Relaxed structures from a DFT study of these cases:
- an O vacancy with added 2 H near the interface of amorphous SiO2 on amorphous InGaZnO4 (model 2)
- an O vacancy near the interface of amorphous SiO2 on amorphous InGaZnO4 (model 2)

They can include metastable forms and reference structures, such as a clean host or a free molecule. Learned potentials proposed many of the starting structures, and made any amorphous part.

A periodic cell (Ga20H2In20O149Si35Zn20, charge +2), relaxed in r2SCAN:
246
Lattice="11 0 0 0 11 0 0 0 26.7144" pbc="T T T"
In 10.967 9.021 0.015
O 3.659 9.04 0.129
O 6.707 1.26 0.189
Zn 8.605 0.974 0.335
O 7.021 3.775 0.531
H 1.578 1.633 0.578
O 6.739 6.798 0.703
O 6.829 9.368 0.858
Ga 2.583 10.502 0.891
O 9.728 10.6 0.916
Zn 5.663 10.855 0.897
Zn 10.523 3.902 0.992
Zn 2.686 7.604 1.214
O 1.497 1.117 1.405
O 9.859 7.919 1.441
O 9.416 2.364 1.487
O 3.995 6.282 1.671
O 1.463 9.34 1.776
O 4.091 0.066 1.862
O 9.028 5.206 1.916
O 0.942 4.325 2.227
Zn 10.84 6.543 2.266
In 8.502 9.248 2.272
Zn 10.439 0.859 2.413
Zn 2.059 2.538 2.508
In 7.804 3.345 2.542
In 5.761 6.667 2.568
O 1.588 6.995 2.913
O 3.506 3.419 3.19
In 2.874 5.37 3.212
O 7.561 7.594 3.426
O 6.549 2.002 3.464
Ga 4.547 10.336 3.538
O 8.939 10.914 3.478
O 6.747 5.058 3.604
Ga 1.656 8.728 3.601
Ga 8.517 5.889 3.697
O 0.542 1.902 3.775
O 3.533 8.829 3.778
O 6.369 10.193 3.778
In 0.045 3.947 4.098
Zn 4.803 2.424 4.177
O 9.022 3.852 4.31
O 10.25 6.252 4.263
O 4.473 6.312 4.415
Ga 7.353 0.693 4.505
O 3.837 0.657 4.626
O 0.874 10.101 4.613
Zn 1.846 0.857 4.768
Zn 6.918 8.62 5.104
O 1.619 4.804 5.226
Zn 9.918 10.734 5.221
Ga 5.749 5.178 5.328
Ga 3.707 7.757 5.468
O 1.758 7.858 5.54
O 8.731 1.268 5.701
O 4.593 3.687 5.746
O 8.57 9.33 5.887
O 5.098 8.996 5.974
O 6.625 6.75 6.13
In 0.262 6.406 6.216
O 6.257 0.982 6.256
O 2.245 1.94 6.35
Ga 2.785 3.725 6.251
In 8.994 3.261 6.431
O 7.053 4.246 6.379
Ga 1.128 9.49 6.508
In 4.466 10.977 6.599
O 0.04 0.004 6.886
O 9.529 5.361 6.941
O 3.919 6.692 7.02
Zn 6.09 2.781 7.275
Ga 7.755 5.825 7.298
O 2.746 9.892 7.258
Zn 7.908 0.538 7.416
Ga 0.807 1.533 7.516
O 10.84 3.082 7.466
Zn 5.54 7.707 7.529
O 10.891 8.34 7.46
Ga 9.05 8.827 7.567
O 2.747 4.158 8.024
O 8.001 2.371 8.155
O 1.039 6.118 8.251
O 8.206 7.405 8.344
Ga 2.955 6.029 8.421
O 4.424 0.654 8.605
O 8.385 10.164 8.672
Zn 0.194 4.439 8.847
Zn 3.324 2.497 8.903
O 5.365 3.11 9.016
O 7.208 5.24 9.032
O 5.404 8.81 9.009
O 1.654 1.421 9.128
In 3.51 9.754 9.221
Ga 0.638 7.842 9.274
O 2.553 7.772 9.559
Ga 8.599 2.74 9.843
O 4.232 5.86 9.79
Ga 8.704 6.178 9.822
Ga 5.665 4.693 9.914
O 0.468 9.609 10.021
Zn 9.762 10.564 10.033
O 9.951 1.506 10.091
O 9.491 4.405 10.17
O 10.287 7.109 10.255
In 6.907 8.899 10.398
In 5.299 1.402 10.45
Ga 0.664 1.96 10.562
O 1.013 3.808 10.782
O 3.655 2.615 10.87
O 7.354 2.156 11.105
O 3.43 10.592 11.095
Ga 3.69 7.093 11.161
O 7.835 7.092 11.178
O 6.039 10.651 11.297
O 8.651 9.722 11.483
Ga 2.709 3.902 11.661
O 5.897 4.739 11.738
In 1.511 10.104 11.757
Zn 10.539 4.658 11.946
O 5.296 7.911 11.858
O 0.846 1.088 12.136
O 2.979 5.667 12.211
In 9.616 7.945 12.257
O 2.675 8.248 12.296
In 7.555 0.368 12.481
Zn 6.921 3.395 12.673
O 10.747 6.298 12.845
In 6.663 6.397 12.792
In 4.318 9.654 12.812
Zn 1.431 7.026 13.181
O 0.256 9.07 13.284
O 2.508 3.423 13.419
O 6.146 1.858 13.466
O 8.062 4.742 13.528
O 10.303 3.443 13.586
O 8.962 0.677 13.838
O 8.119 7.599 13.81
O 2.406 10.468 13.815
In 0.903 2.086 13.934
O 5.617 10.496 14.15
In 3.425 5.055 14.267
O 5.227 6.227 14.382
Si 1.092 9.838 14.491
Si 9.153 4.091 14.57
Si 5.585 1.009 14.742
O 0.141 0.065 15.003
O 2.124 6.478 15.06
Si 9.497 10.954 15.149
O 4.117 1.53 15.193
Si 8.107 8.104 15.35
O 8.289 3.014 15.419
O 8.969 9.456 15.351
O 3.957 8.247 15.556
O 9.85 5.017 15.718
Si 5.241 7.26 15.674
O 6.53 8.193 15.743
O 1.361 8.875 15.747
O 1.621 2.48 15.757
O 6.566 1.156 16.029
Si 2.469 7.745 16.033
Si 3.153 2.401 16.139
O 3.865 3.975 16.14
O 9.155 0.763 16.489
Si 7.961 1.843 16.482
O 8.726 7.171 16.487
O 5.035 6.252 16.922
Si 9.395 5.827 17.05
Si 4.658 4.755 17.393
O 2.529 7.479 17.605
O 3.186 1.903 17.66
O 5.972 3.937 17.737
O 7.952 2.385 17.995
O 8.335 5.013 17.958
O 10.593 6.26 18.044
O 0.73 0.764 18.358
Si 7.406 3.81 18.485
O 3.679 4.788 18.647
Si 2.002 1.748 18.75
O 1.384 3.183 19.165
Si 2.567 7.904 19.168
O 9.83 9.75 19.174
O 2.96 9.45 19.397
Si 10.817 0.027 19.493
Si 10.838 6.568 19.623
O 1.125 7.524 19.769
O 2.834 1.073 19.972
O 3.652 7.031 19.97
O 7.271 3.799 20.081
Si 3.768 5.438 20.137
O 9.856 1.097 20.271
O 0.045 5.14 20.371
O 9.65 7.405 20.35
Si 1.191 4.011 20.539
Si 9.243 8.96 20.511
Si 2.508 10.575 20.484
O 0.908 10.482 20.577
O 5.18 5.189 20.813
O 7.653 8.984 20.889
O 2.565 4.761 20.967
Si 6.457 4.388 21.342
Si 9.306 0.546 21.701
O 0.849 2.919 21.675
O 7.691 0.464 21.85
O 9.758 9.943 21.759
O 3.152 10.383 21.926
O 7.39 5.428 22.122
Si 7.207 9.922 22.163
O 5.912 3.175 22.262
O 5.619 9.795 22.275
O 9.922 1.493 22.852
Si 0.371 2.197 23.006
Si 4.362 10.518 22.956
O 8.884 7.293 23.335
O 4.776 1.031 23.353
O 9.594 4.844 23.394
Si 8.266 5.79 23.414
O 1.362 1.03 23.602
Si 5.254 2.554 23.572
O 7.814 9.6 23.651
O 3.928 3.362 24.108
O 0.394 3.265 24.226
Si 8.883 8.575 24.32
O 3.886 9.766 24.307
O 0.885 5.855 24.355
Si 10.74 4.711 24.496
O 6.357 2.671 24.777
O 7.43 5.539 24.755
O 10.296 9.145 24.794
O 3.195 7.212 24.909
Si 1.26 0.94 25.213
Si 4.034 8.541 25.331
O 5.617 8.203 25.41
Si 2.005 6.239 25.462
Si 3.322 3.36 25.608
H 10.889 1.275 25.67
O 2.273 2.108 25.847
O 8.216 8.057 25.755
O 10.121 4.724 26.024
O 2.63 4.783 25.961
O 1.619 10.549 25.969
Si 6.139 2.725 26.377
Si 6.789 8.131 26.491
O 4.547 2.974 26.641
In 8.178 5.48 26.623
O 1.275 7.061 26.665

A periodic cell (Ga20H2In20O149Si35Zn20, charge +2), relaxed in r2SCAN:
246
Lattice="11 0 0 0 11 0 0 0 26.7144" pbc="T T T"
O 4.704 3.3 0.047
In 0.01 9 0.129
O 3.853 9.152 0.162
O 6.53 1.222 0.406
O 7.217 3.711 0.573
Zn 5.411 10.616 0.595
O 9.943 10.924 0.59
O 6.698 6.785 0.725
O 6.881 9.389 0.823
Zn 10.459 3.991 1.021
Zn 8.287 0.889 1.122
Zn 2.734 7.7 1.24
Ga 2.494 10.687 1.219
O 9.792 8.243 1.645
O 9.454 2.446 1.69
Zn 2.316 2.697 1.708
O 3.905 6.282 1.675
O 1.507 9.252 1.786
O 4.153 0.102 1.911
O 9.069 5.379 1.97
O 1.565 1.004 2.18
O 0.963 4.144 2.193
Zn 10.606 0.953 2.438
Zn 10.609 6.726 2.454
In 8.206 9.188 2.548
In 5.672 6.588 2.579
In 7.832 3.416 2.672
O 1.444 6.929 2.916
O 3.465 3.413 3.009
O 8.758 0.115 3.062
In 2.767 5.338 3.212
O 6.513 2.06 3.481
O 7.364 7.548 3.526
Ga 4.563 10.282 3.529
O 6.72 5.036 3.633
Ga 1.604 8.644 3.654
O 3.513 8.782 3.731
Ga 8.464 5.922 3.845
O 6.389 10.15 3.805
Zn 4.706 2.434 4.047
In 0.127 3.675 4.052
O 0.094 1.665 4.282
Zn 1.889 0.896 4.378
O 9.114 4.046 4.359
O 4.407 6.266 4.408
O 10.031 6.676 4.423
Ga 7.232 0.723 4.519
O 3.85 0.632 4.566
O 0.832 10.063 4.596
Zn 10.046 0.064 5.145
O 1.559 4.757 5.17
Zn 6.841 8.617 5.247
Ga 5.677 5.149 5.352
Ga 3.681 7.73 5.465
O 1.753 7.832 5.531
O 8.626 1.301 5.623
O 4.533 3.656 5.662
O 8.493 9.477 5.845
O 5.011 9.01 5.99
O 6.567 6.728 6.148
O 2.269 1.876 6.237
Ga 2.745 3.679 6.217
In 0.195 6.399 6.194
O 6.189 0.953 6.26
In 8.999 3.266 6.432
O 7.02 4.228 6.371
Ga 1.065 9.512 6.475
In 4.324 0.045 6.571
O 10.964 10.995 6.93
O 9.5 5.329 7.029
O 3.908 6.647 7.006
Zn 6.094 2.739 7.271
Ga 7.715 5.814 7.307
O 2.671 9.899 7.261
Zn 7.871 0.493 7.363
Ga 0.845 1.513 7.426
O 10.869 3.069 7.395
O 10.856 8.333 7.421
Ga 9.029 8.858 7.49
Zn 5.478 7.689 7.559
O 2.738 4.137 7.979
O 8.011 2.336 8.124
O 1.017 6.106 8.209
O 8.186 7.429 8.296
Ga 2.925 6.001 8.403
O 4.391 0.648 8.596
O 8.359 10.15 8.661
Zn 0.121 4.442 8.789
Zn 3.317 2.507 8.897
O 5.37 3.09 9.005
O 7.175 5.262 9.037
O 5.373 8.791 9.033
O 1.643 1.442 9.076
Ga 0.627 7.841 9.235
In 3.479 9.745 9.203
O 2.54 7.751 9.526
Ga 8.583 2.721 9.825
O 4.2 5.825 9.781
Ga 8.697 6.189 9.792
Ga 5.646 4.671 9.918
O 0.483 9.606 9.995
Zn 9.777 10.56 9.981
O 9.939 1.501 10.092
O 9.471 4.397 10.141
O 10.281 7.108 10.221
In 6.937 8.913 10.352
In 5.261 1.371 10.453
Ga 0.66 1.965 10.521
O 1.002 3.811 10.768
O 3.656 2.639 10.856
O 7.337 2.153 11.091
Ga 3.694 7.085 11.142
O 3.443 10.607 11.075
O 7.841 7.103 11.16
O 6.05 10.637 11.294
O 8.674 9.729 11.459
Ga 2.689 3.909 11.654
O 5.902 4.737 11.738
In 1.518 10.113 11.739
Zn 10.53 4.651 11.928
O 5.297 7.892 11.854
O 0.866 1.101 12.103
O 2.976 5.672 12.21
In 9.625 7.947 12.236
O 2.678 8.256 12.258
In 7.578 0.375 12.454
Zn 6.921 3.391 12.676
O 10.755 6.298 12.814
In 6.676 6.4 12.779
In 4.337 9.647 12.787
Zn 1.444 7.021 13.153
O 0.27 9.066 13.269
O 2.522 3.42 13.415
O 6.158 1.843 13.465
O 8.073 4.734 13.528
O 10.319 3.448 13.592
O 8.971 0.672 13.828
O 8.145 7.584 13.808
O 2.418 10.471 13.791
In 0.919 2.081 13.918
O 5.609 10.483 14.155
In 3.443 5.051 14.26
O 5.252 6.207 14.384
Si 1.109 9.836 14.472
Si 9.165 4.089 14.577
Si 5.599 0.995 14.744
O 0.155 0.062 14.985
O 2.14 6.482 15.041
Si 9.511 10.95 15.136
O 4.141 1.533 15.214
Si 8.14 8.088 15.349
O 8.986 9.451 15.342
O 8.298 3.008 15.42
O 3.988 8.233 15.55
O 9.858 5.003 15.742
Si 5.268 7.241 15.674
O 1.391 8.882 15.732
O 1.634 2.455 15.751
O 6.564 8.164 15.75
O 6.589 1.138 16.027
Si 2.494 7.744 16.015
Si 3.161 2.399 16.148
O 3.859 3.981 16.151
O 9.179 0.759 16.48
Si 7.98 1.833 16.481
O 8.779 7.177 16.497
O 5.056 6.239 16.928
Si 9.409 5.819 17.077
Si 4.677 4.742 17.398
O 2.548 7.478 17.59
O 3.2 1.931 17.68
O 5.987 3.907 17.724
O 7.979 2.375 17.997
O 8.326 5.014 17.969
O 10.592 6.225 18.106
O 0.778 0.793 18.443
Si 7.414 3.794 18.488
O 3.736 4.778 18.684
Si 2.067 1.762 18.814
Si 2.614 7.903 19.149
O 1.459 3.182 19.282
O 9.892 9.796 19.29
O 3.015 9.449 19.382
Si 10.901 0.052 19.598
Si 10.886 6.559 19.672
O 1.183 7.511 19.77
O 3.723 7.052 19.942
O 2.933 1.06 19.998
O 7.268 3.775 20.087
Si 3.842 5.466 20.154
O 9.728 7.423 20.421
O 10.002 1.119 20.452
O 0.117 5.147 20.451
Si 2.609 10.558 20.5
Si 1.282 4.037 20.64
Si 9.347 8.98 20.625
O 1.014 10.47 20.639
O 5.251 5.239 20.848
O 2.65 4.818 21.022
O 7.765 9.049 21.022
Si 6.533 4.437 21.362
O 1.012 2.968 21.825
Si 9.521 0.534 21.893
O 9.911 9.914 21.893
O 3.264 10.345 21.94
O 7.908 0.508 22.081
O 7.524 5.482 22.066
Si 7.344 9.979 22.307
O 6.023 3.307 22.398
O 5.752 9.922 22.369
O 10.228 1.419 23.046
Si 4.447 10.619 22.976
Si 0.596 2.271 23.191
O 4.761 1.171 23.264
O 9.664 4.83 23.426
Si 8.335 5.78 23.417
O 8.989 7.272 23.403
Si 5.314 2.625 23.65
O 7.904 9.566 23.79
O 1.665 1.265 23.936
O 4.003 3.445 24.225
O 0.53 3.399 24.359
O 0.913 5.991 24.36
Si 8.978 8.528 24.416
O 4.029 9.944 24.386
Si 10.801 4.82 24.547
O 7.45 5.489 24.721
O 6.372 2.563 24.894
O 3.207 7.424 24.856
O 10.382 9.103 24.908
Si 4.139 8.661 25.344
Si 2.044 6.438 25.427
O 5.709 8.22 25.377
Si 1.47 1.26 25.546
Si 3.481 3.632 25.735
O 8.298 7.934 25.83
H 0.084 1.634 25.909
O 2.753 5.044 25.96
O 10.162 4.875 26.065
O 1.766 10.844 26.241
O 2.415 2.445 26.272
Si 6.21 2.71 26.497
Si 6.841 8.111 26.508
H 10.273 0.471 26.572
In 8.17 5.5 26.616
O 1.322 7.226 26.647

A periodic cell (Ga20H2In20O149Si35Zn20, charge +2), relaxed in r2SCAN:
246
Lattice="11 0 0 0 11 0 0 0 26.7144" pbc="T T T"
O 4.595 3.256 0.026
In 0.057 8.996 0.082
O 3.776 9.129 0.108
O 6.431 1.174 0.298
O 9.307 10.591 0.396
O 7.17 3.61 0.53
Zn 5.324 10.567 0.549
Zn 8.313 1.169 0.725
O 6.634 6.665 0.67
O 6.69 9.241 0.84
Zn 10.457 3.984 1.033
Zn 2.734 7.701 1.241
Ga 2.393 10.72 1.267
O 9.828 8.132 1.53
O 9.434 2.402 1.665
O 3.942 6.312 1.68
Zn 2.232 2.703 1.763
O 1.477 9.243 1.812
O 4.082 0.11 1.877
O 9.028 5.312 1.938
O 1.429 1.024 2.185
O 0.936 4.199 2.206
In 8.298 9.287 2.302
Zn 10.691 6.715 2.417
In 5.705 6.687 2.585
Zn 10.524 1.051 2.678
In 7.816 3.442 2.672
O 1.512 6.942 2.929
O 3.448 3.411 3.002
In 2.837 5.36 3.228
O 8.975 10.982 3.281
O 7.461 7.626 3.428
O 6.531 2.063 3.471
Ga 4.58 10.328 3.504
O 6.73 5.094 3.62
Ga 1.641 8.662 3.676
O 3.547 8.817 3.731
O 6.416 10.212 3.75
Ga 8.483 5.963 3.792
Zn 4.719 2.457 4.039
In 0.131 3.819 4.104
O 9.089 4.043 4.346
O 0.147 1.813 4.407
O 4.448 6.315 4.412
O 10.122 6.57 4.365
O 3.853 0.667 4.549
Ga 7.25 0.743 4.54
Zn 1.879 0.94 4.455
O 0.883 10.097 4.613
Zn 6.903 8.66 5.148
O 1.625 4.809 5.202
Zn 9.965 10.916 5.162
Ga 5.717 5.185 5.341
Ga 3.721 7.774 5.474
O 1.783 7.855 5.541
O 4.557 3.695 5.633
O 8.642 1.305 5.651
O 8.527 9.463 5.883
O 5.071 9.049 5.964
O 6.635 6.763 6.108
Ga 2.786 3.7 6.233
In 0.234 6.424 6.213
O 6.199 0.981 6.263
O 2.341 1.885 6.302
In 9.027 3.269 6.424
O 7.038 4.249 6.371
Ga 1.093 9.535 6.487
In 4.334 0.079 6.563
O 10.977 0.005 6.922
O 9.528 5.349 7
O 3.96 6.694 7.014
Zn 6.123 2.765 7.279
Ga 7.746 5.828 7.295
O 2.712 9.896 7.256
Zn 7.886 0.512 7.386
Ga 0.849 1.529 7.417
O 10.893 3.095 7.41
O 10.879 8.343 7.43
Zn 5.559 7.742 7.516
Ga 9.047 8.861 7.529
O 2.782 4.164 7.991
O 8.03 2.358 8.131
O 1.05 6.119 8.222
O 8.202 7.43 8.314
Ga 2.968 6.032 8.4
O 4.414 0.652 8.601
O 8.368 10.162 8.679
Zn 0.171 4.447 8.815
Zn 3.326 2.505 8.892
O 5.384 3.098 9.008
O 7.198 5.261 9.027
O 5.406 8.792 9.027
O 1.648 1.445 9.072
Ga 0.646 7.844 9.247
In 3.518 9.744 9.199
O 2.562 7.766 9.536
Ga 8.594 2.731 9.835
O 4.225 5.84 9.787
Ga 8.71 6.186 9.8
Ga 5.667 4.683 9.911
O 0.483 9.606 10.003
Zn 9.78 10.564 10.005
O 9.943 1.504 10.103
O 9.485 4.401 10.154
O 10.296 7.107 10.228
In 6.942 8.908 10.373
In 5.279 1.379 10.451
Ga 0.669 1.959 10.518
O 1.01 3.808 10.766
O 3.661 2.629 10.854
O 7.346 2.152 11.099
Ga 3.707 7.085 11.149
O 3.449 10.598 11.075
O 7.853 7.095 11.171
O 6.053 10.639 11.302
O 8.676 9.723 11.475
Ga 2.699 3.903 11.649
O 5.91 4.736 11.735
In 1.528 10.105 11.739
Zn 10.534 4.645 11.935
O 5.31 7.894 11.859
O 0.868 1.092 12.1
O 2.984 5.665 12.207
In 9.631 7.94 12.246
O 2.69 8.249 12.269
In 7.581 0.374 12.462
Zn 6.91 3.383 12.681
O 10.759 6.289 12.824
In 6.681 6.393 12.788
In 4.343 9.648 12.785
Zn 1.449 7.014 13.151
O 0.276 9.058 13.27
O 2.518 3.412 13.409
O 6.149 1.834 13.473
O 8.063 4.725 13.537
O 10.31 3.44 13.594
O 8.974 0.661 13.838
O 8.151 7.57 13.821
O 2.419 10.468 13.793
In 0.912 2.073 13.908
O 5.606 10.47 14.165
In 3.442 5.04 14.255
O 5.249 6.197 14.389
Si 1.112 9.828 14.474
Si 9.152 4.071 14.58
Si 5.589 0.981 14.751
O 0.155 0.048 14.993
O 2.139 6.469 15.035
Si 9.512 10.936 15.145
O 4.129 1.514 15.224
O 8.281 2.983 15.411
Si 8.143 8.073 15.362
O 8.984 9.439 15.353
O 3.989 8.212 15.581
O 1.617 2.444 15.742
Si 5.269 7.219 15.688
O 1.396 8.871 15.732
O 9.833 4.975 15.759
O 6.567 8.139 15.767
O 6.579 1.119 16.034
Si 2.487 7.725 16.018
Si 3.142 2.385 16.145
O 3.845 3.962 16.144
O 9.173 0.746 16.487
Si 7.97 1.815 16.48
O 8.792 7.168 16.512
O 5.064 6.205 16.935
Si 9.372 5.788 17.091
Si 4.643 4.72 17.403
O 2.513 7.436 17.59
O 3.16 1.923 17.681
O 5.923 3.857 17.774
O 7.963 2.364 17.992
O 8.248 5.006 17.956
O 10.55 6.148 18.141
O 0.728 0.774 18.421
Si 7.372 3.766 18.496
O 3.658 4.783 18.656
Si 2.016 1.74 18.802
Si 2.559 7.875 19.146
O 1.405 3.154 19.29
O 9.839 9.76 19.262
O 2.954 9.424 19.361
Si 10.839 0.027 19.566
Si 10.846 6.515 19.696
O 1.127 7.489 19.766
O 2.878 1.029 19.985
O 3.656 7.032 19.963
O 7.254 3.725 20.099
Si 3.795 5.444 20.136
O 9.93 1.09 20.413
O 9.681 7.389 20.426
O 0.102 5.119 20.502
Si 2.541 10.529 20.478
Si 9.294 8.949 20.599
O 0.946 10.448 20.614
Si 1.258 3.992 20.661
O 5.238 5.233 20.76
O 2.642 4.757 21.028
O 7.706 9.013 20.98
Si 6.473 4.403 21.339
O 1 2.903 21.837
Si 9.444 0.511 21.855
O 9.841 9.893 21.867
O 3.179 10.303 21.923
O 7.83 0.474 22.042
O 7.46 5.432 22.069
O 5.677 9.889 22.312
Si 7.269 9.944 22.258
O 5.874 3.299 22.357
Si 4.376 10.575 22.941
O 10.132 1.413 23.006
O 4.685 1.127 23.232
Si 0.527 2.212 23.192
O 9.61 4.775 23.414
Si 8.283 5.727 23.409
O 8.941 7.221 23.393
Si 5.189 2.599 23.612
O 7.816 9.518 23.744
O 1.515 1.167 23.992
O 3.857 3.369 24.21
O 3.968 9.89 24.347
O 0.485 3.354 24.35
O 0.835 5.96 24.366
Si 8.882 8.481 24.391
Si 10.744 4.768 24.537
O 7.406 5.444 24.716
O 6.262 2.581 24.843
O 3.126 7.368 24.82
O 10.252 9.124 24.909
O 5.614 8.118 25.329
Si 4.061 8.605 25.305
Si 1.981 6.388 25.426
Si 1.274 1.208 25.601
Si 3.349 3.552 25.727
O 8.192 7.918 25.801
H 10.905 1.579 25.993
O 2.655 4.982 25.966
O 10.11 4.802 26.054
H 9.085 10.336 26.199
O 2.295 2.368 26.29
O 1.573 10.775 26.302
Si 6.092 2.68 26.448
Si 6.726 8.007 26.476
In 8.13 5.426 26.607
O 1.298 7.197 26.654

A periodic cell (Ga20H2In20O149Si35Zn20, charge +2), relaxed in r2SCAN:
246
Lattice="11 0 0 0 11 0 0 0 26.7144" pbc="T T T"
In 10.965 9.014 0.069
O 6.75 1.397 0.237
O 3.661 8.973 0.157
Zn 8.623 1.009 0.417
O 7.193 3.887 0.54
O 6.689 6.91 0.741
O 6.841 9.501 0.807
H 0.785 0.915 0.9
Zn 5.72 0.021 1
Zn 10.471 3.954 0.977
Ga 2.623 10.405 0.965
O 9.779 10.649 0.951
Zn 2.653 7.498 1.216
O 9.767 7.932 1.418
O 9.443 2.391 1.59
O 1.391 0.949 1.657
Zn 2.304 2.641 1.668
O 3.953 6.184 1.689
O 1.465 9.219 1.772
O 4.088 0.08 1.879
O 9.089 5.303 1.982
O 0.988 4.122 2.136
In 8.425 9.238 2.299
Zn 10.697 6.635 2.421
Zn 10.352 0.811 2.564
In 7.837 3.404 2.598
In 5.703 6.655 2.59
O 1.517 6.874 2.909
O 3.431 3.276 3.005
In 2.839 5.252 3.228
O 6.552 2.013 3.43
O 7.467 7.617 3.44
Ga 4.517 10.263 3.544
O 8.855 10.864 3.516
O 6.758 5.059 3.617
Ga 1.634 8.615 3.626
O 3.526 8.739 3.716
O 6.334 10.198 3.73
Ga 8.495 5.938 3.803
In 0.15 3.643 4
O 0.236 1.624 4.113
Zn 4.748 2.387 4.055
O 9.142 3.995 4.327
O 4.438 6.251 4.409
O 10.09 6.636 4.387
Ga 7.298 0.689 4.513
O 3.821 0.61 4.593
O 0.886 10.014 4.617
Zn 1.875 0.83 4.655
O 1.583 4.711 5.146
Zn 6.907 8.642 5.12
Zn 9.96 10.873 5.216
Ga 5.724 5.138 5.331
Ga 3.705 7.702 5.466
O 1.777 7.784 5.536
O 4.542 3.653 5.609
O 8.678 1.327 5.669
O 5.061 8.986 5.939
O 8.458 9.482 5.97
O 6.626 6.724 6.107
O 6.228 0.943 6.247
Ga 2.773 3.67 6.219
In 0.216 6.368 6.186
O 2.273 1.876 6.322
In 9.022 3.266 6.429
O 7.029 4.211 6.375
Ga 1.105 9.46 6.487
In 4.409 10.982 6.587
O 0.016 10.974 6.908
O 9.513 5.326 7.015
O 3.958 6.654 7.02
Zn 6.142 2.712 7.293
Ga 7.727 5.8 7.303
O 2.72 9.86 7.254
Zn 7.919 0.474 7.374
O 10.875 3.064 7.44
O 10.867 8.315 7.438
Ga 0.827 1.502 7.487
Zn 5.554 7.709 7.513
Ga 9.036 8.828 7.57
O 2.78 4.137 7.975
O 8.027 2.325 8.143
O 1.043 6.093 8.21
O 8.179 7.399 8.329
Ga 2.956 6.001 8.401
O 4.413 0.631 8.598
O 8.373 10.141 8.722
Zn 0.144 4.441 8.82
Zn 3.328 2.49 8.891
O 5.376 3.076 9.006
O 7.189 5.228 9.035
O 5.406 8.796 9.003
O 1.658 1.417 9.114
Ga 0.639 7.823 9.25
In 3.505 9.726 9.21
O 2.553 7.745 9.538
Ga 8.593 2.712 9.84
O 4.204 5.813 9.797
Ga 8.695 6.165 9.809
Ga 5.652 4.66 9.916
O 0.481 9.587 10.018
Zn 9.784 10.558 10.04
O 9.957 1.498 10.106
O 9.482 4.388 10.16
O 10.287 7.087 10.225
In 6.944 8.913 10.36
In 5.274 1.367 10.457
Ga 0.674 1.965 10.548
O 1.018 3.811 10.776
O 3.662 2.629 10.856
O 7.344 2.143 11.103
O 3.452 10.595 11.08
Ga 3.696 7.078 11.153
O 7.846 7.098 11.165
O 6.053 10.631 11.306
O 8.673 9.723 11.501
Ga 2.711 3.907 11.659
O 5.903 4.732 11.737
In 1.53 10.106 11.748
O 5.302 7.894 11.849
Zn 10.543 4.656 11.934
O 0.874 1.093 12.123
O 2.98 5.67 12.223
In 9.629 7.94 12.245
O 2.689 8.252 12.275
In 7.568 0.368 12.483
Zn 6.925 3.389 12.675
O 10.765 6.3 12.826
In 6.674 6.397 12.779
In 4.346 9.646 12.797
Zn 1.447 7.034 13.179
O 0.277 9.063 13.283
O 2.535 3.416 13.42
O 6.144 1.855 13.474
O 8.081 4.742 13.508
O 10.327 3.458 13.594
O 8.984 0.725 13.823
O 8.14 7.588 13.809
O 2.426 10.47 13.801
In 0.921 2.09 13.925
O 5.624 10.492 14.161
In 3.438 5.056 14.271
O 5.249 6.216 14.384
Si 1.112 9.843 14.482
Si 9.167 4.105 14.566
Si 5.596 1.004 14.755
O 0.155 0.07 14.987
O 2.144 6.49 15.066
Si 9.51 10.986 15.13
O 4.133 1.52 15.233
Si 8.136 8.116 15.34
O 8.947 9.499 15.311
O 8.29 3.037 15.414
O 3.991 8.243 15.557
O 9.855 5.033 15.72
Si 5.268 7.245 15.677
O 1.392 8.893 15.746
O 1.631 2.47 15.756
O 6.565 8.164 15.76
O 6.59 1.161 16.034
Si 2.498 7.76 16.034
O 3.87 3.978 16.149
Si 3.157 2.404 16.156
O 9.182 0.793 16.477
Si 7.979 1.865 16.48
O 8.821 7.234 16.483
O 5.056 6.24 16.927
Si 9.403 5.851 17.051
Si 4.651 4.755 17.41
O 2.558 7.516 17.612
O 3.18 1.949 17.693
O 5.942 3.919 17.801
O 8.278 5.066 17.906
O 7.977 2.422 17.991
O 10.583 6.223 18.094
O 0.749 0.799 18.417
Si 7.411 3.84 18.486
O 3.654 4.824 18.651
Si 2.023 1.781 18.804
Si 2.584 7.933 19.175
O 9.852 9.801 19.243
O 1.397 3.197 19.263
O 2.994 9.473 19.429
Si 10.856 0.06 19.563
Si 10.853 6.585 19.657
O 1.133 7.557 19.759
O 2.875 1.094 20.006
O 3.663 7.059 19.986
O 7.344 3.856 20.091
Si 3.793 5.467 20.14
O 9.934 1.131 20.388
O 0.092 5.183 20.447
O 9.669 7.434 20.381
Si 2.555 10.597 20.521
Si 1.232 4.05 20.625
Si 9.278 8.99 20.571
O 0.957 10.496 20.627
O 5.23 5.223 20.765
O 2.623 4.79 21.016
O 7.69 9.048 20.954
Si 6.502 4.444 21.336
Si 9.416 0.55 21.817
O 0.91 2.992 21.805
O 9.823 9.936 21.836
O 7.798 0.516 21.969
O 3.193 10.428 21.971
O 7.395 5.49 22.155
Si 7.255 9.984 22.232
O 5.951 3.239 22.265
O 5.664 9.889 22.329
O 10.092 1.436 22.986
Si 4.398 10.607 23.002
Si 0.475 2.26 23.144
O 4.809 1.125 23.369
O 9.589 4.855 23.422
O 8.92 7.312 23.387
Si 8.269 5.818 23.459
Si 5.316 2.632 23.59
O 7.839 9.622 23.718
O 1.556 1.226 23.824
O 3.993 3.446 24.141
O 0.893 5.921 24.287
O 0.399 3.339 24.355
Si 8.908 8.594 24.369
O 3.933 9.904 24.382
Si 10.742 4.798 24.524
O 6.428 2.743 24.787
O 7.455 5.576 24.812
O 3.181 7.345 24.782
O 10.316 9.166 24.853
Si 4.043 8.612 25.328
Si 1.445 1.169 25.436
Si 2.012 6.373 25.364
O 5.623 8.25 25.382
Si 3.459 3.572 25.653
O 8.211 8.068 25.794
H 0.083 1.497 25.938
O 2.711 4.972 25.916
O 2.432 2.343 26.133
O 10.152 4.89 26.057
O 1.747 10.716 26.068
Si 6.268 2.882 26.389
Si 6.762 8.221 26.497
O 1.277 7.163 26.575
O 4.702 3.258 26.677
In 8.244 5.693 26.686
